Relaxed structures from a DFT study of the reaction C2H4(g) → C2H4* (addition to dangling bonds; one C atom bonds to each site) at the two atoms of one dimer (bare Si and bare Si) on otherwise H-covered Si(001)-2×1

They can include metastable forms and reference structures, such as a clean host or a free molecule. Learned potentials proposed many of the starting structures, and made any amorphous part.

A slab (C2H50Si112), relaxed in r2SCAN+rVV10 with the first 64 atoms held:
164
Lattice="15.3748 0 0 0 15.3748 0 0 0 25" pbc="T T F"
H 1.922 0.789 6
H 5.766 0.789 6
H 9.609 0.789 6
H 13.453 0.789 6
H 1.922 3.055 6
H 5.766 3.055 6
H 9.609 3.055 6
H 13.453 3.055 6
H 1.922 4.633 6
H 5.766 4.633 6
H 9.609 4.633 6
H 13.453 4.633 6
H 1.922 6.899 6
H 5.766 6.899 6
H 9.609 6.899 6
H 13.453 6.899 6
H 1.922 8.476 6
H 5.766 8.476 6
H 9.609 8.476 6
H 13.453 8.476 6
H 1.922 10.742 6
H 5.766 10.742 6
H 9.609 10.742 6
H 13.453 10.742 6
H 1.922 12.32 6
H 5.766 12.32 6
H 9.609 12.32 6
H 13.453 12.32 6
H 1.922 14.586 6
H 5.766 14.586 6
H 9.609 14.586 6
H 13.453 14.586 6
Si 1.922 1.922 6.968
Si 5.766 1.922 6.968
Si 9.609 1.922 6.968
Si 13.453 1.922 6.968
Si 1.922 5.766 6.968
Si 5.766 5.766 6.968
Si 9.609 5.766 6.968
Si 13.453 5.766 6.968
Si 1.922 9.609 6.968
Si 5.766 9.609 6.968
Si 9.609 9.609 6.968
Si 13.453 9.609 6.968
Si 1.922 13.453 6.968
Si 5.766 13.453 6.968
Si 9.609 13.453 6.968
Si 13.453 13.453 6.968
Si 0 1.922 8.327
Si 3.844 1.922 8.327
Si 7.687 1.922 8.327
Si 11.531 1.922 8.327
Si 0 5.766 8.327
Si 3.844 5.766 8.327
Si 7.687 5.766 8.327
Si 11.531 5.766 8.327
Si 0 9.609 8.327
Si 3.844 9.609 8.327
Si 7.687 9.609 8.327
Si 11.531 9.609 8.327
Si 0 13.453 8.327
Si 3.844 13.453 8.327
Si 7.687 13.453 8.327
Si 11.531 13.453 8.327
Si 3.878 0 9.686
Si 7.657 0 9.685
Si 11.564 0 9.685
Si 15.342 0 9.683
Si 3.875 3.844 9.684
Si 7.655 3.843 9.682
Si 11.567 3.842 9.682
Si 15.336 3.846 9.688
Si 3.875 7.687 9.684
Si 7.658 7.687 9.681
Si 11.57 7.687 9.681
Si 15.339 7.687 9.685
Si 3.875 11.531 9.684
Si 7.655 11.532 9.682
Si 11.568 11.533 9.682
Si 15.336 11.529 9.688
Si 9.613 7.687 10.95
Si 9.612 11.537 10.95
Si 1.922 0 10.958
Si 9.61 0 10.962
Si 1.919 3.844 10.958
Si 9.612 3.837 10.95
Si 1.92 7.687 10.958
Si 1.92 11.53 10.958
Si 5.768 0 11.128
Si 13.454 0 11.126
Si 5.766 3.841 11.124
Si 13.447 3.853 11.137
Si 5.768 7.687 11.12
Si 13.453 7.687 11.131
Si 5.766 11.533 11.124
Si 13.447 11.522 11.136
Si 1.921 1.922 12.274
Si 9.614 1.923 12.276
Si 1.915 5.766 12.275
Si 9.648 5.761 12.256
Si 1.916 9.608 12.275
Si 9.649 9.613 12.255
Si 1.921 13.452 12.274
Si 9.614 13.451 12.276
Si 5.768 1.923 12.53
Si 13.451 1.923 12.526
Si 5.765 5.767 12.522
Si 13.424 5.776 12.545
Si 5.766 9.607 12.522
Si 13.425 9.599 12.544
Si 5.768 13.451 12.53
Si 13.451 13.452 12.526
Si 7.82 5.736 13.725
Si 7.822 9.638 13.724
Si 0.108 1.922 13.767
Si 3.735 1.922 13.767
Si 7.801 1.923 13.77
Si 11.425 1.93 13.771
Si 0.097 5.768 13.766
Si 3.734 5.764 13.766
Si 11.395 5.857 13.808
Si 11.397 9.518 13.807
Si 0.098 9.607 13.766
Si 3.734 9.61 13.766
Si 11.425 13.445 13.771
Si 0.108 13.452 13.767
Si 3.735 13.453 13.767
Si 7.801 13.451 13.77
Si 8.558 7.686 14.817
Si 0.717 0 14.986
Si 3.125 0 14.987
Si 8.413 0 14.99
Si 10.822 0 14.986
Si 0.713 3.847 14.985
Si 3.122 3.843 14.985
Si 8.437 3.843 14.983
Si 10.845 3.876 14.971
Si 0.709 7.687 14.988
Si 3.116 7.687 14.98
Si 0.713 11.528 14.985
Si 3.122 11.532 14.986
Si 8.438 11.531 14.983
Si 10.846 11.5 14.971
Si 11.02 7.689 15.319
H 6.374 6.799 16.23
H 6.413 8.645 16.261
H 0.184 0 16.381
H 3.661 0 16.381
H 7.876 -0.001 16.383
H 11.351 0 16.382
H 0.184 3.844 16.382
H 3.66 3.848 16.38
H 7.879 3.879 16.371
H 11.352 3.855 16.377
H 0.186 7.687 16.386
H 3.659 7.688 16.375
C 6.936 7.708 16.408
H 0.184 11.53 16.382
H 3.661 11.528 16.38
H 7.879 11.493 16.371
H 11.353 11.521 16.376
C 8.192 7.672 16.97
H 8.638 6.737 17.285
H 8.677 8.577 17.314
